Relaxed crystal structures

Ce3BiTe2 (P-3m1), relaxed in r2SCAN+rVV10:
{"group": "P-3m1", "cell": {"a": 4.575, "c": 11.176}, "sites": [["Ce", "1a", 0, 0, 0], ["Ce", "2d", "1/3", "2/3", 0.3319], ["Bi", "1b", 0, 0, 0.5], ["Te", "2d", "1/3", "2/3", 0.8344]]}

PbSc3Te2 (Immm), relaxed in r2SCAN+rVV10:
{"group": "Immm", "cell": {"a": 4.168, "b": 5.879, "c": 12.515}, "sites": [["Pb", "2a", 0, 0, 0], ["Sc", "2d", 0.5, 0, 0.5], ["Sc", "4j", 0.5, 0, 0.1607], ["Te", "4i", 0, 0, 0.3317]]}
